Relaxed structures from a DFT study of the reaction SiHCl3(g) → SiHCl2* + Cl* (dissociative adsorption; the two halves go to the two atoms of one dimer) at whichever two nearby dimer atoms give the lowest path (bare Si and bare Si) on clean Si(001)-2×1, strained by −3.0% in its plane

They can include metastable forms and reference structures, such as a clean host or a free molecule. Learned potentials proposed many of the starting structures, and made any amorphous part.

A slab (Cl3H33Si113), relaxed in r2SCAN+rVV10 with the first 64 atoms held:
149
Lattice="14.9135 0 0 0 14.9135 0 0 0 27.5" pbc="T T F"
H 1.864 0.753 6
H 5.593 0.753 6
H 9.321 0.753 6
H 13.049 0.753 6
H 1.864 2.975 6
H 5.593 2.975 6
H 9.321 2.975 6
H 13.049 2.975 6
H 1.864 4.482 6
H 5.593 4.482 6
H 9.321 4.482 6
H 13.049 4.482 6
H 1.864 6.704 6
H 5.593 6.704 6
H 9.321 6.704 6
H 13.049 6.704 6
H 1.864 8.21 6
H 5.593 8.21 6
H 9.321 8.21 6
H 13.049 8.21 6
H 1.864 10.432 6
H 5.593 10.432 6
H 9.321 10.432 6
H 13.049 10.432 6
H 1.864 11.938 6
H 5.593 11.938 6
H 9.321 11.938 6
H 13.049 11.938 6
H 1.864 14.16 6
H 5.593 14.16 6
H 9.321 14.16 6
H 13.049 14.16 6
Si 1.864 1.864 6.993
Si 5.593 1.864 6.993
Si 9.321 1.864 6.993
Si 13.049 1.864 6.993
Si 1.864 5.593 6.993
Si 5.593 5.593 6.993
Si 9.321 5.593 6.993
Si 13.049 5.593 6.993
Si 1.864 9.321 6.993
Si 5.593 9.321 6.993
Si 9.321 9.321 6.993
Si 13.049 9.321 6.993
Si 1.864 13.049 6.993
Si 5.593 13.049 6.993
Si 9.321 13.049 6.993
Si 13.049 13.049 6.993
Si 0 1.864 8.38
Si 3.728 1.864 8.38
Si 7.457 1.864 8.38
Si 11.185 1.864 8.38
Si 0 5.593 8.38
Si 3.728 5.593 8.38
Si 7.457 5.593 8.38
Si 11.185 5.593 8.38
Si 0 9.321 8.38
Si 3.728 9.321 8.38
Si 7.457 9.321 8.38
Si 11.185 9.321 8.38
Si 0 13.049 8.38
Si 3.728 13.049 8.38
Si 7.457 13.049 8.38
Si 11.185 13.049 8.38
Si 3.746 0 9.766
Si 7.393 0 9.771
Si 11.2 0 9.767
Si 14.849 0 9.77
Si 3.792 3.729 9.77
Si 7.439 3.729 9.767
Si 11.248 3.728 9.77
Si 14.897 3.728 9.766
Si 3.747 7.456 9.765
Si 7.395 7.457 9.769
Si 11.207 7.454 9.762
Si 14.852 7.457 9.768
Si 3.79 11.186 9.769
Si 7.438 11.186 9.765
Si 11.248 11.186 9.768
Si 14.895 11.187 9.764
Si 1.84 0.003 11.063
Si 1.888 3.732 11.064
Si 9.344 3.726 11.065
Si 9.302 7.448 11.058
Si 1.842 7.46 11.062
Si 1.885 11.192 11.062
Si 9.345 11.184 11.061
Si 9.295 14.908 11.067
Si 5.56 -0.001 11.248
Si 13.015 0 11.246
Si 5.624 3.729 11.248
Si 13.082 3.727 11.245
Si 5.562 7.458 11.246
Si 13.02 7.455 11.244
Si 5.622 11.186 11.246
Si 13.081 11.187 11.243
Si 1.864 1.867 12.427
Si 9.319 1.861 12.427
Si 1.867 5.597 12.428
Si 9.322 5.59 12.432
Si 1.864 9.327 12.422
Si 9.327 9.312 12.412
Si 9.315 13.043 12.433
Si 1.861 13.054 12.429
Si 5.591 1.865 12.678
Si 13.049 1.864 12.678
Si 5.593 5.595 12.678
Si 13.056 5.591 12.674
Si 5.591 9.322 12.675
Si 13.051 9.321 12.669
Si 5.589 13.048 12.68
Si 13.042 13.05 12.676
Si 0.088 1.747 13.979
Si 7.543 1.744 13.979
Si 3.639 1.987 13.98
Si 11.095 1.978 13.978
Si 3.642 5.48 13.98
Si 11.106 5.467 13.977
Si 0.091 5.714 13.98
Si 7.543 5.711 13.984
Si 0.086 9.198 13.971
Si 7.555 9.205 13.952
Si 3.636 9.446 13.971
Si 11.101 9.446 13.966
Si 3.637 12.932 13.983
Si 11.092 12.924 13.983
Si 0.08 13.173 13.975
Si 7.539 13.162 13.985
Si 2.735 0.003 14.722
Si 0.993 3.73 14.722
Si 8.447 3.727 14.722
Si 2.739 7.465 14.722
Si 10.217 7.458 14.706
Si 0.977 11.186 14.708
Si 8.441 11.179 14.734
Si 10.19 14.908 14.723
Si 0.532 0.001 15.516
Si 3.196 3.734 15.517
Si 10.65 3.724 15.515
Si 0.534 7.461 15.521
Si 8.014 7.47 15.495
Si 3.173 11.183 15.511
Si 10.652 11.177 15.524
Si 7.987 14.911 15.517
Cl 6.54 10.751 17.363
Cl 4.718 7.932 17.466
Si 6.046 9.107 18.474
H 7.255 8.337 18.771
Cl 5.17 9.744 20.186

A slab (Cl3H33Si113), relaxed in r2SCAN+rVV10 with the first 64 atoms held:
149
Lattice="14.9135 0 0 0 14.9135 0 0 0 27.5" pbc="T T F"
H 1.864 0.753 6
H 5.593 0.753 6
H 9.321 0.753 6
H 13.049 0.753 6
H 1.864 2.975 6
H 5.593 2.975 6
H 9.321 2.975 6
H 13.049 2.975 6
H 1.864 4.482 6
H 5.593 4.482 6
H 9.321 4.482 6
H 13.049 4.482 6
H 1.864 6.704 6
H 5.593 6.704 6
H 9.321 6.704 6
H 13.049 6.704 6
H 1.864 8.21 6
H 5.593 8.21 6
H 9.321 8.21 6
H 13.049 8.21 6
H 1.864 10.432 6
H 5.593 10.432 6
H 9.321 10.432 6
H 13.049 10.432 6
H 1.864 11.938 6
H 5.593 11.938 6
H 9.321 11.938 6
H 13.049 11.938 6
H 1.864 14.16 6
H 5.593 14.16 6
H 9.321 14.16 6
H 13.049 14.16 6
Si 1.864 1.864 6.993
Si 5.593 1.864 6.993
Si 9.321 1.864 6.993
Si 13.049 1.864 6.993
Si 1.864 5.593 6.993
Si 5.593 5.593 6.993
Si 9.321 5.593 6.993
Si 13.049 5.593 6.993
Si 1.864 9.321 6.993
Si 5.593 9.321 6.993
Si 9.321 9.321 6.993
Si 13.049 9.321 6.993
Si 1.864 13.049 6.993
Si 5.593 13.049 6.993
Si 9.321 13.049 6.993
Si 13.049 13.049 6.993
Si 0 1.864 8.38
Si 3.728 1.864 8.38
Si 7.457 1.864 8.38
Si 11.185 1.864 8.38
Si 0 5.593 8.38
Si 3.728 5.593 8.38
Si 7.457 5.593 8.38
Si 11.185 5.593 8.38
Si 0 9.321 8.38
Si 3.728 9.321 8.38
Si 7.457 9.321 8.38
Si 11.185 9.321 8.38
Si 0 13.049 8.38
Si 3.728 13.049 8.38
Si 7.457 13.049 8.38
Si 11.185 13.049 8.38
Si 3.747 0 9.767
Si 7.395 0 9.77
Si 11.204 0 9.767
Si 14.852 0 9.771
Si 3.79 3.728 9.77
Si 7.437 3.729 9.767
Si 11.246 3.728 9.768
Si 14.895 3.727 9.762
Si 3.747 7.457 9.766
Si 7.395 7.457 9.771
Si 11.201 7.457 9.766
Si 14.851 7.458 9.768
Si 3.792 11.185 9.771
Si 7.438 11.185 9.767
Si 11.247 11.186 9.768
Si 14.9 11.186 9.765
Si 9.298 0 11.066
Si 1.884 3.724 11.061
Si 9.343 3.728 11.063
Si 1.841 7.456 11.061
Si 9.297 7.456 11.068
Si 1.89 11.184 11.067
Si 9.345 11.185 11.063
Si 1.842 14.912 11.066
Si 5.562 0 11.248
Si 13.02 0.001 11.247
Si 5.622 3.731 11.25
Si 13.08 3.724 11.24
Si 5.563 7.457 11.247
Si 13.018 7.457 11.243
Si 13.082 11.191 11.239
Si 5.623 11.184 11.251
Si 1.865 1.863 12.429
Si 9.321 1.865 12.428
Si 1.856 5.589 12.418
Si 9.323 5.59 12.431
Si 1.866 9.317 12.428
Si 9.324 9.322 12.43
Si 1.866 13.048 12.431
Si 9.321 13.048 12.428
Si 5.592 1.865 12.679
Si 13.05 1.866 12.678
Si 5.589 5.597 12.681
Si 13.052 5.587 12.666
Si 5.59 9.318 12.683
Si 13.053 9.329 12.665
Si 5.593 13.05 12.679
Si 13.051 13.05 12.677
Si 0.09 1.75 13.981
Si 7.546 1.747 13.979
Si 3.641 1.987 13.981
Si 11.097 1.985 13.98
Si 3.624 5.481 13.967
Si 11.108 5.462 13.972
Si 0.083 5.712 13.972
Si 7.545 5.707 13.981
Si 0.084 9.204 13.971
Si 7.546 9.209 13.98
Si 3.636 9.433 13.988
Si 11.11 9.456 13.971
Si 3.642 12.932 13.984
Si 11.098 12.933 13.979
Si 0.088 13.167 13.981
Si 7.546 13.169 13.981
Si 2.741 0.003 14.726
Si 10.195 0.002 14.723
Si 0.991 3.734 14.724
Si 8.446 3.728 14.732
Si 2.712 7.456 14.732
Si 10.244 7.46 14.703
Si 0.988 11.183 14.724
Si 8.448 11.188 14.729
Si 0.537 0.002 15.515
Si 7.992 0.002 15.517
Si 3.197 3.739 15.514
Si 10.654 3.729 15.521
Si 0.501 7.459 15.516
Si 8.048 7.458 15.485
Si 3.191 11.183 15.52
Si 10.655 11.189 15.52
H 5.188 7.039 16.223
Si 5.202 7.03 17.693
Cl 3.281 6.787 18.322
Cl 6.332 5.486 18.367
Cl 5.893 8.803 18.393

A slab (Cl3H33Si113), relaxed in r2SCAN+rVV10 with the first 64 atoms held:
149
Lattice="14.9135 0 0 0 14.9135 0 0 0 27.5" pbc="T T F"
H 1.864 0.753 6
H 5.593 0.753 6
H 9.321 0.753 6
H 13.049 0.753 6
H 1.864 2.975 6
H 5.593 2.975 6
H 9.321 2.975 6
H 13.049 2.975 6
H 1.864 4.482 6
H 5.593 4.482 6
H 9.321 4.482 6
H 13.049 4.482 6
H 1.864 6.704 6
H 5.593 6.704 6
H 9.321 6.704 6
H 13.049 6.704 6
H 1.864 8.21 6
H 5.593 8.21 6
H 9.321 8.21 6
H 13.049 8.21 6
H 1.864 10.432 6
H 5.593 10.432 6
H 9.321 10.432 6
H 13.049 10.432 6
H 1.864 11.938 6
H 5.593 11.938 6
H 9.321 11.938 6
H 13.049 11.938 6
H 1.864 14.16 6
H 5.593 14.16 6
H 9.321 14.16 6
H 13.049 14.16 6
Si 1.864 1.864 6.993
Si 5.593 1.864 6.993
Si 9.321 1.864 6.993
Si 13.049 1.864 6.993
Si 1.864 5.593 6.993
Si 5.593 5.593 6.993
Si 9.321 5.593 6.993
Si 13.049 5.593 6.993
Si 1.864 9.321 6.993
Si 5.593 9.321 6.993
Si 9.321 9.321 6.993
Si 13.049 9.321 6.993
Si 1.864 13.049 6.993
Si 5.593 13.049 6.993
Si 9.321 13.049 6.993
Si 13.049 13.049 6.993
Si 0 1.864 8.38
Si 3.728 1.864 8.38
Si 7.457 1.864 8.38
Si 11.185 1.864 8.38
Si 0 5.593 8.38
Si 3.728 5.593 8.38
Si 7.457 5.593 8.38
Si 11.185 5.593 8.38
Si 0 9.321 8.38
Si 3.728 9.321 8.38
Si 7.457 9.321 8.38
Si 11.185 9.321 8.38
Si 0 13.049 8.38
Si 3.728 13.049 8.38
Si 7.457 13.049 8.38
Si 11.185 13.049 8.38
Si 3.747 0 9.766
Si 7.396 0 9.771
Si 11.203 0.001 9.765
Si 14.85 0 9.77
Si 3.79 3.728 9.769
Si 7.438 3.729 9.766
Si 11.245 3.728 9.771
Si 14.893 3.729 9.766
Si 3.747 7.457 9.765
Si 7.396 7.457 9.77
Si 11.206 7.455 9.764
Si 14.851 7.457 9.77
Si 3.79 11.185 9.769
Si 7.438 11.185 9.765
Si 11.248 11.185 9.767
Si 14.895 11.185 9.766
Si 1.841 0 11.063
Si 9.3 -0.001 11.066
Si 1.886 3.729 11.063
Si 9.342 3.727 11.067
Si 1.842 7.458 11.064
Si 9.303 7.453 11.062
Si 1.888 11.186 11.064
Si 9.345 11.184 11.058
Si 5.562 0 11.247
Si 13.018 0.001 11.246
Si 5.622 3.728 11.245
Si 13.077 3.729 11.248
Si 5.562 7.458 11.245
Si 13.019 7.458 11.246
Si 5.622 11.186 11.244
Si 13.079 11.186 11.246
Si 1.862 1.865 12.426
Si 9.318 1.862 12.43
Si 1.862 5.593 12.426
Si 9.317 5.593 12.43
Si 1.864 9.322 12.428
Si 9.324 9.318 12.415
Si 1.862 13.049 12.428
Si 9.319 13.046 12.422
Si 5.592 1.864 12.677
Si 13.045 1.864 12.679
Si 5.59 5.592 12.674
Si 13.046 5.594 12.677
Si 5.593 9.323 12.675
Si 13.044 9.322 12.677
Si 5.593 13.048 12.676
Si 13.043 13.05 12.675
Si 7.56 9.208 13.95
Si 0.085 1.745 13.978
Si 7.541 1.742 13.982
Si 3.639 1.985 13.977
Si 11.093 1.983 13.983
Si 3.639 5.476 13.976
Si 11.094 5.48 13.98
Si 0.086 5.709 13.977
Si 7.538 5.709 13.979
Si 0.085 9.201 13.977
Si 3.643 9.442 13.98
Si 11.091 9.45 13.976
Si 3.641 12.933 13.977
Si 11.09 12.932 13.974
Si 0.083 13.167 13.977
Si 7.555 13.161 13.962
Si 2.737 0.002 14.719
Si 10.186 0 14.721
Si 0.99 3.727 14.72
Si 8.442 3.726 14.725
Si 2.738 7.46 14.719
Si 10.189 7.465 14.715
Si 0.986 11.184 14.72
Si 8.386 11.183 14.824
Si 3.192 3.731 15.513
Si 10.645 3.732 15.514
Si 0.534 7.456 15.513
Si 7.981 7.467 15.501
Si 3.189 11.188 15.514
Si 10.656 11.194 15.522
Si 0.534 14.912 15.513
Si 7.983 14.902 15.511
Cl 7.022 11.153 17.152
H 9.279 9.478 17.844
Si 8.372 10.391 18.541
Cl 9.356 11.946 19.368
Cl 7.276 9.414 19.93

A slab (Cl3H33Si113), relaxed in r2SCAN+rVV10 with the first 64 atoms held:
149
Lattice="14.9135 0 0 0 14.9135 0 0 0 27.5" pbc="T T F"
H 1.864 0.753 6
H 5.593 0.753 6
H 9.321 0.753 6
H 13.049 0.753 6
H 1.864 2.975 6
H 5.593 2.975 6
H 9.321 2.975 6
H 13.049 2.975 6
H 1.864 4.482 6
H 5.593 4.482 6
H 9.321 4.482 6
H 13.049 4.482 6
H 1.864 6.704 6
H 5.593 6.704 6
H 9.321 6.704 6
H 13.049 6.704 6
H 1.864 8.21 6
H 5.593 8.21 6
H 9.321 8.21 6
H 13.049 8.21 6
H 1.864 10.432 6
H 5.593 10.432 6
H 9.321 10.432 6
H 13.049 10.432 6
H 1.864 11.938 6
H 5.593 11.938 6
H 9.321 11.938 6
H 13.049 11.938 6
H 1.864 14.16 6
H 5.593 14.16 6
H 9.321 14.16 6
H 13.049 14.16 6
Si 1.864 1.864 6.993
Si 5.593 1.864 6.993
Si 9.321 1.864 6.993
Si 13.049 1.864 6.993
Si 1.864 5.593 6.993
Si 5.593 5.593 6.993
Si 9.321 5.593 6.993
Si 13.049 5.593 6.993
Si 1.864 9.321 6.993
Si 5.593 9.321 6.993
Si 9.321 9.321 6.993
Si 13.049 9.321 6.993
Si 1.864 13.049 6.993
Si 5.593 13.049 6.993
Si 9.321 13.049 6.993
Si 13.049 13.049 6.993
Si 0 1.864 8.38
Si 3.728 1.864 8.38
Si 7.457 1.864 8.38
Si 11.185 1.864 8.38
Si 0 5.593 8.38
Si 3.728 5.593 8.38
Si 7.457 5.593 8.38
Si 11.185 5.593 8.38
Si 0 9.321 8.38
Si 3.728 9.321 8.38
Si 7.457 9.321 8.38
Si 11.185 9.321 8.38
Si 0 13.049 8.38
Si 3.728 13.049 8.38
Si 7.457 13.049 8.38
Si 11.185 13.049 8.38
Si 3.748 0 9.77
Si 7.394 0.001 9.773
Si 11.197 0.001 9.773
Si 14.85 0 9.771
Si 3.784 3.725 9.764
Si 7.441 3.727 9.764
Si 11.249 3.727 9.77
Si 14.894 3.727 9.764
Si 3.744 7.457 9.764
Si 7.402 7.457 9.764
Si 11.223 7.459 9.759
Si 14.855 7.457 9.77
Si 3.783 11.187 9.767
Si 7.44 11.186 9.767
Si 11.24 11.184 9.777
Si 14.888 11.186 9.764
Si 9.315 7.464 11.041
Si 1.841 0 11.066
Si 9.29 0.004 11.078
Si 1.884 3.728 11.063
Si 9.345 3.726 11.065
Si 1.843 7.455 11.067
Si 1.88 11.187 11.06
Si 9.336 11.181 11.082
Si 5.616 3.714 11.231
Si 13.083 3.728 11.246
Si 5.568 7.457 11.232
Si 5.618 11.196 11.236
Si 13.076 11.183 11.25
Si 5.565 0.002 11.255
Si 13.017 -0.001 11.25
Si 13.03 7.458 11.253
Si 1.865 1.865 12.428
Si 9.319 1.873 12.447
Si 1.871 5.589 12.429
Si 9.381 5.607 12.391
Si 1.86 9.326 12.423
Si 9.351 9.303 12.426
Si 1.863 13.048 12.427
Si 9.318 13.05 12.444
Si 5.567 5.582 12.641
Si 5.595 1.868 12.689
Si 13.051 1.864 12.679
Si 13.061 5.588 12.678
Si 5.566 9.327 12.653
Si 13.051 9.324 12.687
Si 5.594 13.049 12.685
Si 13.05 13.047 12.682
Si 7.56 5.61 13.857
Si 7.528 9.299 13.925
Si 0.09 1.747 13.981
Si 7.543 1.752 14.008
Si 3.639 1.987 13.983
Si 11.103 1.984 13.988
Si 3.644 5.468 13.978
Si 11.1 5.498 13.961
Si 0.098 5.71 13.982
Si 0.094 9.199 13.984
Si 3.631 9.444 13.968
Si 11.088 9.4 13.976
Si 3.638 12.928 13.979
Si 11.099 12.937 13.991
Si 0.091 13.161 13.981
Si 7.54 13.181 14.002
Si 2.737 0.001 14.722
Si 10.196 0.006 14.736
Si 1.001 3.728 14.726
Si 2.755 7.455 14.723
Si 1.002 11.18 14.727
Si 8.493 11.227 14.747
Si 8.503 3.706 14.762
Si 10.581 7.442 15.137
Si 8.186 7.434 15.155
Si 7.992 0.009 15.534
Si 3.205 3.731 15.528
Si 10.715 3.746 15.516
Si 0.55 7.454 15.523
Si 3.209 11.181 15.522
Si 10.691 11.169 15.51
Si 0.536 14.912 15.513
Cl 11.294 7.432 17.09
Si 7.198 7.112 17.241
Cl 5.207 7.661 17.175
Cl 7.297 5.095 17.671
H 7.79 7.83 18.387

A slab (Cl3H33Si113), relaxed in r2SCAN+rVV10 with the first 64 atoms held:
149
Lattice="14.9135 0 0 0 14.9135 0 0 0 27.5" pbc="T T F"
H 1.864 0.753 6
H 5.593 0.753 6
H 9.321 0.753 6
H 13.049 0.753 6
H 1.864 2.975 6
H 5.593 2.975 6
H 9.321 2.975 6
H 13.049 2.975 6
H 1.864 4.482 6
H 5.593 4.482 6
H 9.321 4.482 6
H 13.049 4.482 6
H 1.864 6.704 6
H 5.593 6.704 6
H 9.321 6.704 6
H 13.049 6.704 6
H 1.864 8.21 6
H 5.593 8.21 6
H 9.321 8.21 6
H 13.049 8.21 6
H 1.864 10.432 6
H 5.593 10.432 6
H 9.321 10.432 6
H 13.049 10.432 6
H 1.864 11.938 6
H 5.593 11.938 6
H 9.321 11.938 6
H 13.049 11.938 6
H 1.864 14.16 6
H 5.593 14.16 6
H 9.321 14.16 6
H 13.049 14.16 6
Si 1.864 1.864 6.993
Si 5.593 1.864 6.993
Si 9.321 1.864 6.993
Si 13.049 1.864 6.993
Si 1.864 5.593 6.993
Si 5.593 5.593 6.993
Si 9.321 5.593 6.993
Si 13.049 5.593 6.993
Si 1.864 9.321 6.993
Si 5.593 9.321 6.993
Si 9.321 9.321 6.993
Si 13.049 9.321 6.993
Si 1.864 13.049 6.993
Si 5.593 13.049 6.993
Si 9.321 13.049 6.993
Si 13.049 13.049 6.993
Si 0 1.864 8.38
Si 3.728 1.864 8.38
Si 7.457 1.864 8.38
Si 11.185 1.864 8.38
Si 0 5.593 8.38
Si 3.728 5.593 8.38
Si 7.457 5.593 8.38
Si 11.185 5.593 8.38
Si 0 9.321 8.38
Si 3.728 9.321 8.38
Si 7.457 9.321 8.38
Si 11.185 9.321 8.38
Si 0 13.049 8.38
Si 3.728 13.049 8.38
Si 7.457 13.049 8.38
Si 11.185 13.049 8.38
Si 3.749 -0.001 9.77
Si 7.394 0 9.773
Si 11.198 -0.001 9.771
Si 14.851 0 9.771
Si 3.782 3.726 9.767
Si 7.439 3.728 9.767
Si 11.24 3.729 9.775
Si 14.889 3.727 9.764
Si 3.744 7.456 9.765
Si 7.402 7.457 9.765
Si 11.22 7.455 9.76
Si 14.854 7.457 9.769
Si 3.784 11.188 9.765
Si 7.441 11.187 9.766
Si 11.246 11.186 9.772
Si 14.895 11.186 9.764
Si 9.313 7.451 11.044
Si 1.841 -0.001 11.066
Si 1.879 3.725 11.062
Si 9.336 3.732 11.08
Si 1.842 7.457 11.067
Si 1.884 11.185 11.065
Si 9.343 11.186 11.071
Si 9.292 14.908 11.077
Si 13.018 0 11.248
Si 5.617 3.719 11.236
Si 13.077 3.729 11.248
Si 5.568 7.457 11.235
Si 5.617 11.199 11.233
Si 13.082 11.185 11.246
Si 5.566 -0.001 11.255
Si 13.028 7.456 11.252
Si 1.863 1.864 12.429
Si 9.319 1.863 12.438
Si 1.858 5.588 12.423
Si 9.351 5.608 12.425
Si 1.867 9.323 12.431
Si 9.372 9.306 12.4
Si 1.865 13.048 12.428
Si 9.318 13.042 12.449
Si 5.567 9.331 12.647
Si 5.593 1.867 12.685
Si 13.05 1.864 12.679
Si 5.566 5.587 12.653
Si 13.051 5.589 12.682
Si 13.058 9.325 12.679
Si 5.597 13.047 12.688
Si 13.051 13.049 12.678
Si 7.53 5.614 13.924
Si 7.552 9.306 13.877
Si 0.088 1.745 13.982
Si 7.544 1.74 13.997
Si 3.637 1.989 13.982
Si 11.098 1.977 13.986
Si 3.629 5.474 13.968
Si 11.09 5.511 13.973
Si 0.09 5.711 13.982
Si 0.094 9.199 13.985
Si 3.641 9.448 13.98
Si 11.096 9.415 13.963
Si 3.64 12.932 13.982
Si 11.104 12.93 13.991
Si 0.09 13.162 13.98
Si 7.543 13.164 14.012
Si 2.739 0.003 14.725
Si 0.992 3.728 14.726
Si 8.501 3.69 14.746
Si 2.752 7.462 14.726
Si 0.995 11.181 14.729
Si 10.198 14.909 14.737
Si 8.502 11.213 14.766
Si 10.583 7.468 15.136
Si 8.188 7.473 15.162
Si 7.993 0.001 15.532
Si 3.198 3.737 15.519
Si 10.699 3.743 15.509
Si 0.547 7.454 15.524
Si 3.201 11.188 15.524
Si 10.712 11.167 15.518
Si 0.536 14.911 15.515
Cl 11.305 7.475 17.086
Cl 5.216 7.189 17.168
Si 7.212 7.717 17.263
Cl 7.338 9.705 17.784
H 7.797 6.934 18.369

A slab (Cl3H33Si113), relaxed in r2SCAN+rVV10 with the first 64 atoms held:
149
Lattice="14.9135 0 0 0 14.9135 0 0 0 27.5" pbc="T T F"
H 1.864 0.753 6
H 5.593 0.753 6
H 9.321 0.753 6
H 13.049 0.753 6
H 1.864 2.975 6
H 5.593 2.975 6
H 9.321 2.975 6
H 13.049 2.975 6
H 1.864 4.482 6
H 5.593 4.482 6
H 9.321 4.482 6
H 13.049 4.482 6
H 1.864 6.704 6
H 5.593 6.704 6
H 9.321 6.704 6
H 13.049 6.704 6
H 1.864 8.21 6
H 5.593 8.21 6
H 9.321 8.21 6
H 13.049 8.21 6
H 1.864 10.432 6
H 5.593 10.432 6
H 9.321 10.432 6
H 13.049 10.432 6
H 1.864 11.938 6
H 5.593 11.938 6
H 9.321 11.938 6
H 13.049 11.938 6
H 1.864 14.16 6
H 5.593 14.16 6
H 9.321 14.16 6
H 13.049 14.16 6
Si 1.864 1.864 6.993
Si 5.593 1.864 6.993
Si 9.321 1.864 6.993
Si 13.049 1.864 6.993
Si 1.864 5.593 6.993
Si 5.593 5.593 6.993
Si 9.321 5.593 6.993
Si 13.049 5.593 6.993
Si 1.864 9.321 6.993
Si 5.593 9.321 6.993
Si 9.321 9.321 6.993
Si 13.049 9.321 6.993
Si 1.864 13.049 6.993
Si 5.593 13.049 6.993
Si 9.321 13.049 6.993
Si 13.049 13.049 6.993
Si 0 1.864 8.38
Si 3.728 1.864 8.38
Si 7.457 1.864 8.38
Si 11.185 1.864 8.38
Si 0 5.593 8.38
Si 3.728 5.593 8.38
Si 7.457 5.593 8.38
Si 11.185 5.593 8.38
Si 0 9.321 8.38
Si 3.728 9.321 8.38
Si 7.457 9.321 8.38
Si 11.185 9.321 8.38
Si 0 13.049 8.38
Si 3.728 13.049 8.38
Si 7.457 13.049 8.38
Si 11.185 13.049 8.38
Si 3.749 0 9.77
Si 7.395 0 9.773
Si 11.198 0 9.771
Si 14.851 0 9.77
Si 3.783 3.726 9.765
Si 7.44 3.728 9.765
Si 11.243 3.728 9.772
Si 14.892 3.728 9.765
Si 3.744 7.457 9.765
Si 7.401 7.457 9.765
Si 11.219 7.457 9.76
Si 14.854 7.457 9.77
Si 3.783 11.188 9.765
Si 7.441 11.186 9.766
Si 11.244 11.186 9.772
Si 14.892 11.186 9.765
Si 9.311 7.456 11.045
Si 1.841 0 11.066
Si 9.292 -0.001 11.076
Si 1.883 3.728 11.064
Si 9.34 3.729 11.072
Si 1.842 7.457 11.068
Si 1.884 11.186 11.064
Si 9.341 11.186 11.073
Si 13.018 0 11.247
Si 5.616 3.715 11.233
Si 13.078 3.729 11.247
Si 5.567 7.456 11.236
Si 5.616 11.198 11.233
Si 13.079 11.184 11.247
Si 5.566 0 11.256
Si 13.027 7.456 11.252
Si 1.863 1.865 12.429
Si 9.32 1.867 12.442
Si 1.861 5.591 12.431
Si 9.361 5.605 12.411
Si 1.862 9.323 12.431
Si 9.362 9.309 12.409
Si 1.865 13.049 12.429
Si 9.32 13.047 12.445
Si 5.567 5.582 12.649
Si 5.567 9.332 12.649
Si 5.597 1.867 12.687
Si 13.048 1.863 12.678
Si 13.048 5.588 12.68
Si 13.049 9.325 12.681
Si 5.598 13.047 12.687
Si 13.049 13.049 12.678
Si 7.542 5.609 13.898
Si 7.543 9.304 13.895
Si 0.087 1.745 13.98
Si 7.546 1.746 14.003
Si 3.639 1.986 13.981
Si 11.1 1.982 13.988
Si 3.638 5.469 13.98
Si 11.089 5.507 13.971
Si 0.086 5.708 13.982
Si 0.086 9.201 13.982
Si 3.639 9.447 13.981
Si 11.088 9.407 13.97
Si 3.64 12.931 13.981
Si 11.102 12.932 13.99
Si 0.088 13.165 13.979
Si 7.545 13.168 14.006
Si 2.739 0.001 14.725
Si 10.198 0 14.736
Si 0.988 3.727 14.728
Si 2.745 7.458 14.719
Si 0.989 11.182 14.728
Si 8.507 3.695 14.756
Si 8.506 11.218 14.756
Si 10.578 7.457 15.144
Si 8.181 7.457 15.158
Si 7.994 0.001 15.531
Si 3.193 3.728 15.524
Si 10.708 3.745 15.517
Si 0.545 7.455 15.516
Si 3.194 11.189 15.523
Si 10.707 11.168 15.517
Si 0.536 14.912 15.516
H 5.635 7.477 17.097
Cl 11.322 7.457 17.08
Si 7.113 7.472 17.216
Cl 7.649 9.166 18.242
Cl 7.635 5.793 18.272
